Relaxed point defects in Ir2P3Sb (P21)

Each is one defect in a periodic cell, named by the atoms that it adds and removes. Nearby atoms may have rearranged, and its site needn't be the most stable one. Unless it was free, the lattice is the bulk crystal's, which may come from another functional.

One Ir vacancy (Ir23P36Sb12, charge -1, atomic moments summing to 1.4 μB), loosely relaxed in r2SCAN+rVV10:
71
Lattice="1.4694 0 11.2504 8.2758 -6.0155 -5.6188 8.2758 6.0155 -5.6188" pbc="T T T"
Ir 14.095 0.077 -8.196
Sb 13.092 -2.245 -7.762
P 10.587 -3.702 -6.262
P 10.582 2.304 -6.278
P 13.484 0.734 -5.989
Ir 9.737 -0.035 -5.888
Ir 15.748 -0.036 -5.87
Ir 12.823 2.95 -5.384
P 9.094 -2.264 -5.239
P 9.09 3.756 -5.241
P 11.962 -0.711 -4.957
Sb 9.482 0.786 -3.456
Sb 15.478 0.785 -3.435
P 6.42 -3.839 -3.213
P 6.398 2.204 -3.211
P 12.339 2.234 -3.214
Ir 8.522 -2.945 -3.028
Ir 8.5 3.12 -3.034
Ir 5.838 0.08 -2.607
Ir 11.803 0.097 -2.569
P 7.939 -0.823 -2.404
P 13.909 -0.815 -2.4
P 7.959 5.249 -2.402
Sb 4.829 -2.255 -2.203
Sb 10.864 3.994 -2.201
Sb 10.866 -2.271 -2.146
P 8.333 2.336 -0.66
P 8.336 -3.71 -0.63
P 14.32 2.334 -0.642
P 5.212 0.744 -0.411
P 11.204 0.781 -0.377
Ir 7.473 -0.042 -0.273
Ir 13.48 -0.028 -0.263
Ir 1.505 -0.052 -0.238
Ir 10.547 -3.044 0.308
Ir 4.516 2.943 0.279
Ir 10.551 3.011 0.251
P 6.817 -2.257 0.373
P 12.815 -2.25 0.39
P 3.746 -0.775 0.402
P 6.801 3.75 0.385
P 9.69 -0.681 0.658
P 15.713 -0.699 0.671
P 9.704 5.341 0.682
Sb 7.117 0.72 2.174
Sb 13.222 0.769 2.171
Sb 1.455 0.75 2.27
P 10.092 -3.798 2.447
P 4.053 2.051 2.406
P 10.095 2.208 2.38
Ir 6.163 -2.897 2.577
Ir 12.211 -2.914 2.612
Ir 6.181 3.074 2.576
Ir 12.212 3.095 2.587
Ir 9.513 0.095 3.041
Ir 9.53 -5.927 3.088
P 5.366 -0.774 3.198
P 11.63 -0.796 3.224
Sb 8.493 -2.216 3.475
Sb 8.516 3.768 3.458
P 6.02 2.297 4.982
P 8.967 -5.266 5.305
P 2.943 0.744 5.344
P 8.934 0.758 5.255
Ir 5.191 -0.024 5.398
Ir 8.299 -3.049 5.909
Ir 8.283 2.972 5.899
P 4.544 -2.231 5.994
P 7.436 -0.691 6.258
Sb 4.947 0.778 7.813
P 3.36 -0.806 8.856

One Ir vacancy (Ir23P36Sb12, charge -3), loosely relaxed in r2SCAN+rVV10:
71
Lattice="1.4694 0 11.2504 8.2758 -6.0155 -5.6188 8.2758 6.0155 -5.6188" pbc="T T T"
Ir 14.095 0.069 -8.198
Sb 13.091 -2.253 -7.753
P 10.572 -3.713 -6.263
P 10.586 2.309 -6.276
P 13.488 0.723 -5.985
Ir 9.741 -0.035 -5.881
Ir 15.752 -0.04 -5.872
Ir 12.829 2.934 -5.407
P 9.089 -2.27 -5.24
P 9.095 3.764 -5.242
P 11.964 -0.729 -4.95
Sb 9.485 0.789 -3.45
Sb 15.473 0.793 -3.437
P 6.416 -3.838 -3.21
P 6.404 2.208 -3.211
P 12.323 2.25 -3.221
Ir 8.522 -2.946 -3.03
Ir 8.507 3.127 -3.034
Ir 5.855 0.084 -2.628
Ir 11.803 0.098 -2.568
P 7.943 -0.822 -2.406
P 13.911 -0.811 -2.401
P 7.977 5.271 -2.409
Sb 4.829 -2.244 -2.2
Sb 10.872 4.034 -2.197
Sb 10.88 -2.295 -2.149
P 8.331 2.342 -0.659
P 8.345 -3.708 -0.629
P 14.315 2.336 -0.642
P 5.18 0.707 -0.43
P 11.2 0.782 -0.38
Ir 1.474 -0.05 -0.262
Ir 7.473 -0.041 -0.271
Ir 13.479 -0.034 -0.257
Ir 10.551 3.01 0.244
Ir 10.547 -3.021 0.322
Ir 4.5 2.916 0.273
P 6.809 -2.26 0.365
P 12.812 -2.26 0.394
P 6.792 3.746 0.389
P 3.761 -0.763 0.468
P 9.688 -0.681 0.655
P 15.713 -0.701 0.669
P 9.725 5.365 0.679
Sb 7.107 0.721 2.174
Sb 1.491 0.762 2.24
Sb 13.221 0.765 2.175
P 10.083 -3.797 2.446
P 4.06 1.988 2.438
P 10.099 2.212 2.374
Ir 6.149 -2.889 2.581
Ir 12.202 -2.914 2.627
Ir 6.206 3.088 2.574
Ir 12.219 3.093 2.593
Ir 9.509 0.101 3.041
Ir 9.521 -5.928 3.077
P 5.331 -0.753 3.204
P 11.625 -0.796 3.229
Sb 8.483 -2.215 3.476
Sb 8.521 3.77 3.457
P 6.025 2.287 4.994
P 8.967 -5.269 5.313
P 2.931 0.744 5.288
P 8.938 0.755 5.257
Ir 5.222 -0.036 5.424
Ir 8.289 -3.05 5.909
Ir 8.288 2.974 5.898
P 4.548 -2.228 5.996
P 7.444 -0.688 6.249
Sb 4.94 0.779 7.812
P 3.36 -0.804 8.858

One Ir vacancy (Ir23P36Sb12, charge -2, atomic moments summing to 0.8 μB), loosely relaxed in r2SCAN+rVV10:
71
Lattice="1.4694 0 11.2504 8.2758 -6.0155 -5.6188 8.2758 6.0155 -5.6188" pbc="T T T"
Ir 14.1 0.068 -8.197
Sb 13.091 -2.251 -7.763
P 10.595 -3.712 -6.256
P 10.589 2.304 -6.274
P 13.488 0.725 -5.987
Ir 9.739 -0.039 -5.888
Ir 15.747 -0.044 -5.863
Ir 12.839 2.938 -5.4
P 9.096 -2.274 -5.235
P 9.104 3.756 -5.23
P 11.963 -0.719 -4.956
Sb 9.479 0.776 -3.457
Sb 15.485 0.789 -3.43
P 6.42 -3.843 -3.212
P 6.389 2.201 -3.218
P 12.327 2.237 -3.224
Ir 8.525 -2.955 -3.019
Ir 8.493 3.105 -3.034
Ir 5.836 0.078 -2.631
Ir 11.803 0.1 -2.568
P 7.932 -0.83 -2.416
P 13.911 -0.807 -2.399
P 7.966 5.243 -2.394
Sb 4.829 -2.253 -2.205
Sb 10.85 3.976 -2.2
Sb 10.864 -2.263 -2.132
P 8.33 2.332 -0.66
P 8.339 -3.704 -0.622
P 14.316 2.339 -0.645
P 5.201 0.723 -0.431
P 11.202 0.782 -0.376
Ir 7.476 -0.038 -0.285
Ir 13.48 -0.026 -0.259
Ir 1.538 -0.056 -0.215
Ir 10.539 -3.014 0.328
Ir 4.516 2.939 0.278
Ir 10.549 3.004 0.255
P 6.817 -2.257 0.363
P 12.811 -2.25 0.39
P 6.803 3.75 0.384
P 3.804 -0.767 0.479
P 9.685 -0.678 0.66
P 15.72 -0.697 0.67
P 9.716 5.36 0.681
Sb 7.108 0.721 2.164
Sb 13.224 0.77 2.175
Sb 1.515 0.742 2.352
P 4.056 2.075 2.415
P 10.094 2.21 2.382
P 10.089 -3.794 2.456
Ir 6.152 -2.898 2.567
Ir 12.209 -2.916 2.614
Ir 6.196 3.086 2.574
Ir 12.213 3.098 2.591
Ir 9.507 0.097 3.041
Ir 9.532 -5.922 3.103
P 5.312 -0.767 3.136
P 11.627 -0.796 3.225
Sb 8.482 -2.216 3.479
Sb 8.523 3.776 3.462
P 6.016 2.294 4.974
P 8.991 -5.268 5.327
P 2.884 0.768 5.26
P 8.932 0.756 5.252
Ir 5.171 -0.025 5.367
Ir 8.303 -3.05 5.911
Ir 8.284 2.972 5.898
P 4.534 -2.225 5.986
P 7.426 -0.69 6.233
Sb 4.932 0.771 7.783
P 3.367 -0.801 8.879

One Ir vacancy (Ir23P36Sb12, charge -4, atomic moments summing to 0.7 μB), loosely relaxed in r2SCAN+rVV10:
71
Lattice="1.4694 0 11.2504 8.2758 -6.0155 -5.6188 8.2758 6.0155 -5.6188" pbc="T T T"
Ir 14.093 0.068 -8.2
Sb 13.087 -2.253 -7.759
P 10.574 -3.716 -6.259
P 10.582 2.312 -6.271
P 13.489 0.724 -5.984
Ir 9.75 -0.037 -5.878
Ir 15.752 -0.045 -5.875
Ir 12.825 2.934 -5.406
P 9.096 -2.272 -5.233
P 9.097 3.764 -5.234
P 11.967 -0.727 -4.954
Sb 9.484 0.783 -3.448
Sb 15.479 0.792 -3.44
P 6.411 -3.836 -3.209
P 6.391 2.205 -3.213
P 12.336 2.239 -3.218
Ir 8.512 -2.941 -3.028
Ir 8.493 3.112 -3.037
Ir 5.842 0.084 -2.623
Ir 11.805 0.091 -2.572
P 7.933 -0.819 -2.404
P 13.916 -0.809 -2.403
P 7.974 5.264 -2.414
Sb 10.881 -2.298 -2.157
Sb 4.824 -2.242 -2.195
Sb 10.866 4.002 -2.207
P 8.332 2.339 -0.66
P 8.342 -3.704 -0.629
P 14.319 2.344 -0.64
P 5.179 0.708 -0.42
P 11.201 0.778 -0.38
Ir 7.471 -0.041 -0.267
Ir 13.483 -0.034 -0.257
Ir 1.476 -0.044 -0.243
Ir 10.543 -3.014 0.319
Ir 4.507 2.928 0.266
Ir 10.547 2.998 0.25
P 6.81 -2.262 0.373
P 12.81 -2.26 0.39
P 6.798 3.745 0.384
P 3.767 -0.764 0.502
P 9.687 -0.678 0.658
P 15.713 -0.7 0.667
P 9.727 5.369 0.667
Sb 7.11 0.717 2.185
Sb 13.22 0.768 2.174
Sb 1.502 0.771 2.291
P 10.082 -3.793 2.441
P 4.076 1.997 2.429
P 10.096 2.212 2.379
Ir 6.17 -2.898 2.588
Ir 12.201 -2.914 2.622
Ir 6.219 3.099 2.568
Ir 12.216 3.094 2.596
Ir 9.517 0.101 3.043
Ir 9.526 -5.924 3.074
P 11.629 -0.796 3.231
P 5.335 -0.743 3.165
Sb 8.488 -2.21 3.48
Sb 8.528 3.775 3.464
P 6.023 2.287 4.988
P 2.897 0.755 5.222
P 8.976 -5.271 5.318
P 8.937 0.749 5.261
Ir 5.21 -0.03 5.417
Ir 8.293 -3.05 5.909
Ir 8.282 2.971 5.901
P 4.538 -2.223 5.991
P 7.44 -0.687 6.245
Sb 4.931 0.775 7.801
P 3.364 -0.801 8.873

One Sb vacancy (Ir24P36Sb11, charge -3), loosely relaxed in r2SCAN+rVV10:
71
Lattice="1.4694 0 11.2504 8.2758 -6.0155 -5.6188 8.2758 6.0155 -5.6188" pbc="T T T"
Ir 14.081 0.083 -8.196
Sb 13.097 -2.243 -7.789
P 10.578 2.317 -6.254
P 10.598 -3.744 -6.223
P 13.481 0.742 -5.987
Ir 9.737 -0.038 -5.888
Ir 15.738 -0.03 -5.909
Ir 12.812 2.967 -5.336
P 9.081 -2.276 -5.241
P 9.1 3.793 -5.216
P 11.97 -0.701 -4.973
Sb 9.457 0.772 -3.455
Sb 15.46 0.764 -3.465
P 6.338 -3.828 -3.212
P 6.386 2.197 -3.216
P 12.346 2.219 -3.193
Ir 8.473 3.122 -3.053
Ir 8.441 -2.952 -3.034
Ir 5.825 0.059 -2.583
Ir 11.778 0.085 -2.578
P 8.111 5.537 -2.552
P 7.934 -0.856 -2.4
P 13.903 -0.807 -2.402
Sb 10.794 -2.272 -2.176
Sb 10.77 3.835 -2.162
Sb 4.789 -2.243 -2.14
P 8.311 -3.728 -0.661
P 8.314 2.345 -0.666
P 14.334 2.309 -0.639
P 5.202 0.739 -0.373
P 11.212 0.759 -0.367
Ir 7.485 -0.062 -0.27
Ir 13.477 -0.045 -0.258
Ir 1.564 -0.066 -0.226
Ir 10.542 -3.038 0.272
Ir 4.554 2.978 0.255
Ir 10.555 2.98 0.273
P 6.809 -2.274 0.378
P 12.817 -2.267 0.381
P 6.819 3.774 0.355
P 9.697 5.344 0.622
P 3.652 -0.666 0.685
P 9.7 -0.703 0.657
P 15.74 -0.69 0.673
Sb 7.187 0.757 2.164
Sb 13.213 0.765 2.173
P 10.104 -3.83 2.405
P 4.054 2.172 2.35
P 10.097 2.207 2.412
Ir 6.193 -2.918 2.588
Ir 12.218 -2.927 2.59
Ir 6.19 3.088 2.577
Ir 12.207 3.096 2.605
Ir 3.54 0.074 2.946
Ir 9.528 0.082 3.053
P 5.58 -0.792 3.233
P 11.643 -0.815 3.225
Sb 8.533 -2.256 3.48
Sb 8.524 3.791 3.463
P 6.042 2.298 4.972
P 2.883 0.75 5.142
P 8.939 0.761 5.256
P 9.046 -5.3 5.366
Ir 5.257 -0.052 5.402
Ir 8.284 -3.048 5.919
Ir 8.283 2.978 5.894
P 4.549 -2.246 6.014
P 7.437 -0.705 6.282
Sb 4.923 0.748 7.812
Ir 1.242 0.075 8.603
P 3.339 -0.794 8.921

One Sb vacancy (Ir24P36Sb11, charge -5), relaxed in r2SCAN+rVV10:
71
Lattice="1.4694 0 11.2504 8.2758 -6.0155 -5.6188 8.2758 6.0155 -5.6188" pbc="T T T"
Ir 14.094 0.086 -8.221
Sb 13.082 -2.23 -7.805
P 10.599 -3.726 -6.169
P 10.587 2.323 -6.225
P 13.498 0.737 -6.001
Ir 15.744 -0.056 -5.942
Ir 9.755 -0.048 -5.887
Ir 12.834 2.966 -5.355
P 9.109 -2.286 -5.222
P 9.11 3.788 -5.165
P 11.978 -0.703 -4.976
Sb 9.463 0.765 -3.453
Sb 15.423 0.794 -3.509
P 6.404 -3.829 -3.23
P 6.365 2.203 -3.212
P 12.337 2.214 -3.21
Ir 8.471 -2.911 -3.06
Ir 8.454 3.086 -3.025
Ir 5.826 0.086 -2.556
Ir 11.791 0.079 -2.577
P 8.108 5.42 -2.55
P 7.92 -0.844 -2.397
P 13.907 -0.804 -2.41
Sb 10.801 -2.284 -2.194
Sb 4.816 -2.246 -2.173
Sb 10.761 3.815 -2.178
P 8.361 -3.751 -0.707
P 8.314 2.327 -0.649
P 14.338 2.325 -0.625
P 5.234 0.755 -0.375
P 11.216 0.756 -0.361
Ir 7.502 -0.042 -0.255
Ir 13.488 -0.037 -0.264
Ir 1.608 -0.049 -0.012
Ir 10.567 -3.048 0.244
Ir 4.564 2.993 0.241
Ir 10.559 2.993 0.268
P 6.833 -2.275 0.374
P 12.829 -2.271 0.392
P 6.826 3.762 0.358
P 3.755 -0.71 0.601
P 15.758 -0.672 0.645
P 9.707 5.349 0.581
P 9.71 -0.706 0.654
Sb 7.128 0.722 2.203
Sb 13.214 0.785 2.175
P 4.036 2.184 2.327
P 10.089 -3.831 2.37
P 10.089 2.211 2.409
Ir 6.154 -2.89 2.597
Ir 12.204 -2.921 2.592
Ir 6.197 3.082 2.584
Ir 3.346 0.087 2.746
Ir 12.188 3.115 2.652
Ir 9.456 -5.936 2.884
Ir 9.517 0.084 3.047
P 11.633 -0.806 3.218
P 5.419 -0.742 3.302
Sb 8.514 -2.254 3.458
Sb 8.514 3.794 3.452
P 6.045 2.283 5.019
P 2.962 0.72 5.089
P 9.076 -5.312 5.268
P 8.947 0.75 5.27
Ir 5.265 -0.039 5.522
Ir 8.321 -3.079 5.879
Ir 8.292 2.982 5.897
P 4.549 -2.217 6.063
P 7.467 -0.703 6.295
Sb 4.89 0.733 7.916
P 3.251 -0.757 9.051

One Sb vacancy (Ir24P36Sb11, charge -2, atomic moments summing to 0.8 μB), loosely relaxed in r2SCAN+rVV10:
71
Lattice="1.4694 0 11.2504 8.2758 -6.0155 -5.6188 8.2758 6.0155 -5.6188" pbc="T T T"
Ir 14.08 0.086 -8.192
Sb 13.098 -2.24 -7.787
P 10.581 2.312 -6.254
P 10.602 -3.729 -6.227
P 13.484 0.742 -5.989
Ir 9.74 -0.038 -5.885
Ir 15.753 -0.024 -5.913
Ir 12.818 2.962 -5.339
P 9.085 -2.275 -5.242
P 9.095 3.776 -5.221
P 11.973 -0.701 -4.968
Sb 9.463 0.771 -3.452
Sb 15.475 0.764 -3.469
P 6.342 -3.828 -3.213
P 6.384 2.196 -3.213
P 12.35 2.214 -3.194
Ir 8.471 3.122 -3.053
Ir 8.444 -2.949 -3.039
Ir 5.824 0.058 -2.586
Ir 11.791 0.082 -2.573
P 8.09 5.516 -2.568
P 7.935 -0.856 -2.402
P 13.909 -0.81 -2.398
Sb 10.794 -2.27 -2.172
Sb 10.77 3.822 -2.162
Sb 4.793 -2.246 -2.145
P 8.316 -3.725 -0.666
P 8.313 2.342 -0.665
P 14.331 2.307 -0.637
P 5.211 0.745 -0.378
P 11.209 0.759 -0.365
Ir 7.485 -0.062 -0.272
Ir 13.476 -0.043 -0.26
Ir 1.549 -0.054 -0.206
Ir 10.544 -3.043 0.277
Ir 4.557 2.979 0.257
Ir 10.555 2.981 0.275
P 6.813 -2.274 0.378
P 12.816 -2.267 0.381
P 6.821 3.776 0.352
P 9.703 5.344 0.633
P 3.682 -0.684 0.667
P 9.7 -0.704 0.659
P 15.73 -0.698 0.677
Sb 7.182 0.756 2.163
Sb 13.212 0.768 2.172
P 4.054 2.178 2.35
P 10.106 -3.821 2.414
P 10.094 2.207 2.411
Ir 6.193 -2.919 2.589
Ir 12.218 -2.922 2.593
Ir 6.188 3.088 2.577
Ir 12.203 3.097 2.608
Ir 3.507 0.074 2.919
Ir 9.525 0.085 3.054
P 5.561 -0.792 3.226
P 11.64 -0.81 3.226
Sb 8.529 -2.248 3.48
Sb 8.523 3.786 3.466
P 6.041 2.299 4.971
P 2.879 0.749 5.142
P 9.021 -5.288 5.347
P 8.938 0.758 5.258
Ir 5.241 -0.052 5.393
Ir 8.286 -3.052 5.916
Ir 8.278 2.977 5.898
P 4.545 -2.246 6.012
P 7.434 -0.705 6.279
Sb 4.929 0.758 7.811
Ir 1.256 0.084 8.657
P 3.357 -0.795 8.925

One P vacancy (Ir24P35Sb12, charge -3, atomic moments summing to 1.4 μB), loosely relaxed in r2SCAN+rVV10:
71
Lattice="1.4694 0 11.2504 8.2758 -6.0155 -5.6188 8.2758 6.0155 -5.6188" pbc="T T T"
Ir 14.122 0.094 -8.215
Sb 13.078 -2.209 -7.704
P 10.618 -3.692 -6.258
P 10.558 2.287 -6.265
P 13.444 0.678 -5.981
Ir 9.576 0.024 -5.912
Ir 15.789 -0.03 -5.915
Ir 12.831 2.977 -5.344
P 9.076 3.758 -5.258
P 9.111 -2.201 -5.246
Sb 9.489 -5.245 -3.472
Sb 9.557 0.752 -3.495
Sb 15.459 0.753 -3.48
P 6.389 -3.815 -3.22
P 6.361 2.214 -3.202
P 12.379 2.173 -3.21
Ir 8.493 3.078 -3.05
Ir 8.493 -2.916 -3.045
Ir 5.813 0.067 -2.594
P 13.82 -0.781 -2.477
P 7.94 -0.794 -2.424
Ir 11.769 0.171 -2.391
P 7.932 5.201 -2.42
Sb 4.814 -2.256 -2.152
Sb 10.834 -2.192 -2.194
Sb 10.822 3.765 -2.149
P 8.334 -3.711 -0.663
P 8.339 2.308 -0.651
P 14.332 2.304 -0.642
P 5.217 0.701 -0.381
Ir 7.492 -0.066 -0.285
Ir 1.468 -0.037 -0.278
P 11.194 0.774 -0.306
Ir 13.509 -0.03 -0.224
Ir 10.56 -3.035 0.266
Ir 4.615 2.813 0.268
Ir 10.548 2.992 0.306
P 6.814 -2.273 0.361
P 12.83 -2.236 0.391
P 6.808 3.739 0.356
P 3.695 -0.728 0.645
P 9.702 -0.688 0.673
P 15.713 -0.689 0.652
P 9.704 5.334 0.658
Sb 7.193 0.768 2.143
Sb 13.225 0.761 2.204
P 10.118 -3.802 2.405
P 4.103 2.186 2.401
P 10.099 2.208 2.426
Ir 6.216 -2.925 2.582
Ir 12.229 -2.916 2.599
Ir 6.203 3.092 2.58
Ir 12.22 3.096 2.592
Ir 9.538 -5.92 3.044
Ir 9.502 0.089 2.997
Ir 3.525 0.084 3.063
P 5.636 -0.811 3.219
P 11.657 -0.794 3.296
Sb 8.545 -2.236 3.466
Sb 8.52 3.791 3.472
P 6.044 2.331 4.971
P 8.896 0.758 5.248
P 8.938 -5.258 5.252
P 2.933 0.765 5.256
Ir 5.197 -0.04 5.358
Ir 8.276 -3.045 5.896
Ir 8.259 2.979 5.905
P 4.546 -2.256 6
P 7.417 -0.696 6.267
Sb 4.95 0.778 7.789
P 3.373 -0.801 8.838

One P vacancy (Ir24P35Sb12, charge -2, atomic moments summing to 0.7 μB), loosely relaxed in r2SCAN+rVV10:
71
Lattice="1.4694 0 11.2504 8.2758 -6.0155 -5.6188 8.2758 6.0155 -5.6188" pbc="T T T"
Ir 14.123 0.091 -8.215
Sb 13.093 -2.219 -7.738
P 10.614 -3.715 -6.273
P 10.563 2.293 -6.265
P 13.432 0.624 -5.974
Ir 9.586 0.013 -5.906
Ir 15.792 -0.026 -5.918
Ir 12.825 2.978 -5.339
P 9.08 3.76 -5.257
P 9.11 -2.201 -5.235
Sb 9.486 -5.241 -3.469
Sb 9.552 0.757 -3.489
Sb 15.459 0.756 -3.484
P 6.388 -3.816 -3.216
P 6.37 2.212 -3.215
P 12.377 2.175 -3.206
Ir 8.493 3.082 -3.051
Ir 8.489 -2.912 -3.04
Ir 5.804 0.079 -2.592
P 13.821 -0.78 -2.478
P 7.934 -0.788 -2.417
Ir 11.769 0.169 -2.391
P 7.934 5.204 -2.422
Sb 4.811 -2.257 -2.152
Sb 10.827 -2.188 -2.19
Sb 10.821 3.765 -2.144
P 8.33 -3.707 -0.661
P 8.343 2.314 -0.657
P 14.334 2.299 -0.643
P 5.199 0.711 -0.387
Ir 1.476 -0.033 -0.278
Ir 7.472 -0.039 -0.277
P 11.192 0.775 -0.306
Ir 13.507 -0.034 -0.224
Ir 10.558 -3.038 0.267
Ir 4.623 2.824 0.268
Ir 10.55 2.993 0.307
P 6.807 -2.267 0.364
P 12.83 -2.239 0.388
P 6.844 3.749 0.357
P 3.689 -0.709 0.65
P 15.715 -0.687 0.648
P 9.695 -0.688 0.672
P 9.708 5.334 0.659
Sb 7.196 0.762 2.157
Sb 13.226 0.761 2.204
P 10.115 -3.803 2.403
P 4.109 2.182 2.416
P 10.098 2.207 2.425
Ir 6.214 -2.924 2.58
Ir 12.229 -2.918 2.601
Ir 6.207 3.089 2.559
Ir 12.217 3.096 2.593
Ir 9.536 -5.919 3.046
Ir 9.503 0.089 3.009
Ir 3.525 0.082 3.061
P 5.634 -0.816 3.222
P 11.656 -0.796 3.292
Sb 8.542 -2.24 3.465
Sb 8.519 3.794 3.47
P 6.047 2.328 4.967
P 8.938 -5.256 5.251
P 2.932 0.764 5.257
P 8.905 0.758 5.256
Ir 5.202 -0.043 5.354
Ir 8.285 -3.044 5.898
Ir 8.264 2.981 5.898
P 4.549 -2.26 6
P 7.417 -0.7 6.272
Sb 4.943 0.775 7.78
P 3.368 -0.804 8.836

One interstitial Ir atom (Ir25P36Sb12, charge -1), relaxed in r2SCAN+rVV10:
73
Lattice="1.4694 0 11.2504 8.2758 -6.0155 -5.6188 8.2758 6.0155 -5.6188" pbc="T T T"
Ir 14.067 0.082 -8.194
Sb 13.058 -2.233 -7.767
P 10.56 -3.689 -6.265
P 10.58 2.316 -6.258
P 13.462 0.745 -5.986
Ir 9.739 -0.031 -5.861
Ir 15.739 -0.033 -5.891
Ir 12.75 -3.032 -5.338
Ir 12.799 2.944 -5.332
P 9.086 -2.246 -5.23
P 9.081 3.759 -5.239
P 11.95 -0.695 -4.958
Sb 9.475 -5.237 -3.453
Sb 15.502 0.764 -3.457
Sb 9.478 0.765 -3.412
P 6.374 -3.815 -3.196
P 6.329 2.201 -3.235
P 12.36 2.23 -3.218
Ir 8.489 -2.919 -3.018
Ir 8.449 3.092 -3.047
Ir 5.757 0.08 -2.618
Ir 11.857 0.116 -2.606
P 7.861 -0.82 -2.389
P 13.944 -0.799 -2.404
P 7.903 5.212 -2.405
Sb 10.773 3.808 -2.168
Sb 4.825 -2.245 -2.133
Sb 10.818 -2.194 -2.115
P 8.058 2.233 -0.752
P 8.3 -3.765 -0.659
P 14.401 2.342 -0.618
P 11.462 1.067 -0.487
P 5.073 0.749 -0.378
Ir 7.199 -0.131 -0.278
Ir 1.449 -0.037 -0.256
Ir 13.546 -0.005 -0.269
Ir 10.549 -3.104 0.293
Ir 10.873 3.271 0.266
P 6.774 -2.318 0.396
P 12.814 -2.225 0.376
P 6.763 3.772 0.366
Ir 9.482 1.003 0.461
P 3.647 -0.707 0.654
P 15.717 -0.694 0.674
P 9.773 5.338 0.659
P 9.41 -1.151 0.832
Sb 7.141 0.755 2.183
Sb 13.207 0.782 2.167
P 10.155 2.21 2.339
P 10.108 -3.838 2.448
P 4.078 2.228 2.426
Ir 6.202 -2.937 2.606
Ir 12.197 -2.904 2.586
Ir 6.201 3.105 2.564
Ir 12.267 3.102 2.673
Ir 3.528 0.099 3.044
P 5.613 -0.83 3.241
P 11.621 -0.783 3.24
Ir 9.483 0.081 3.162
Sb 8.552 3.755 3.432
Sb 8.522 -2.253 3.498
P 6.049 2.347 4.967
P 2.967 0.762 5.248
P 8.938 -5.264 5.279
P 8.939 0.78 5.293
Ir 5.274 0.015 5.352
Ir 8.307 -3.054 5.928
Ir 8.274 2.992 5.897
P 4.721 -2.17 6.054
P 7.445 -0.672 6.301
Sb 4.908 0.784 7.783
Ir 1.264 0.083 8.695
P 3.377 -0.812 8.872

One interstitial Ir atom (Ir25P36Sb12, charge -3), loosely relaxed in r2SCAN+rVV10:
73
Lattice="1.4694 0 11.2504 8.2758 -6.0155 -5.6188 8.2758 6.0155 -5.6188" pbc="T T T"
Ir 14.039 0.081 -8.199
Sb 13.055 -2.241 -7.767
P 10.551 -3.697 -6.219
P 10.609 2.313 -6.198
P 13.427 0.747 -5.975
Ir 15.64 -0.072 -5.904
Ir 9.748 -0.034 -5.869
Ir 12.856 2.954 -5.316
P 9.07 -2.247 -5.231
P 9.078 3.769 -5.209
P 11.95 -0.709 -4.962
Sb 15.565 0.726 -3.45
Sb 9.482 -5.235 -3.366
Sb 9.486 0.771 -3.447
P 6.374 -3.817 -3.183
P 6.342 2.207 -3.23
P 12.428 2.153 -3.212
Ir 8.436 3.083 -3.062
Ir 8.485 -2.914 -3.013
Ir 11.826 0.048 -2.589
Ir 5.836 0.091 -2.572
P 7.925 -0.801 -2.39
P 13.952 -0.818 -2.392
P 7.852 5.197 -2.449
Sb 10.831 3.762 -2.3
Sb 10.829 -2.269 -2.142
Sb 4.872 -2.224 -2.118
P 8.235 2.272 -0.697
P 8.28 -3.693 -0.634
P 14.372 2.27 -0.645
P 5.196 0.746 -0.365
P 11.168 0.723 -0.405
Ir 13.483 -0.054 -0.262
Ir 7.472 -0.043 -0.253
Ir 1.44 -0.012 -0.125
Ir 10.375 2.857 0.035
P 9.533 5.197 0.012
Ir 10.516 -3.067 0.28
Ir 4.509 2.974 0.277
P 6.822 -2.26 0.398
P 12.807 -2.275 0.383
P 6.761 3.73 0.364
P 3.732 -0.699 0.653
P 9.691 -0.716 0.66
P 15.686 -0.701 0.673
Sb 7.223 0.753 2.179
Sb 13.192 0.79 2.169
P 10.196 2.222 2.299
P 4.131 2.181 2.413
P 10.105 -3.843 2.451
Ir 6.249 -2.963 2.609
Ir 12.205 -2.913 2.591
Ir 6.232 3.088 2.579
Ir 12.291 3.069 2.824
Ir 3.586 0.064 2.932
Ir 9.557 0.097 3.046
Ir 9.52 -5.876 3.24
P 11.649 -0.799 3.233
P 5.672 -0.825 3.26
Sb 8.608 3.768 3.424
Sb 8.568 -2.233 3.5
P 6.076 2.282 4.985
P 2.843 0.72 5.155
P 8.949 0.765 5.245
P 8.927 -5.258 5.337
Ir 5.402 -0.066 5.382
Ir 8.283 -3.047 5.943
Ir 8.276 2.973 5.885
P 4.528 -2.363 6.025
P 7.462 -0.692 6.307
Ir 3.063 -0.811 6.888
Sb 4.956 0.793 7.846
P 3.486 -0.792 9.102
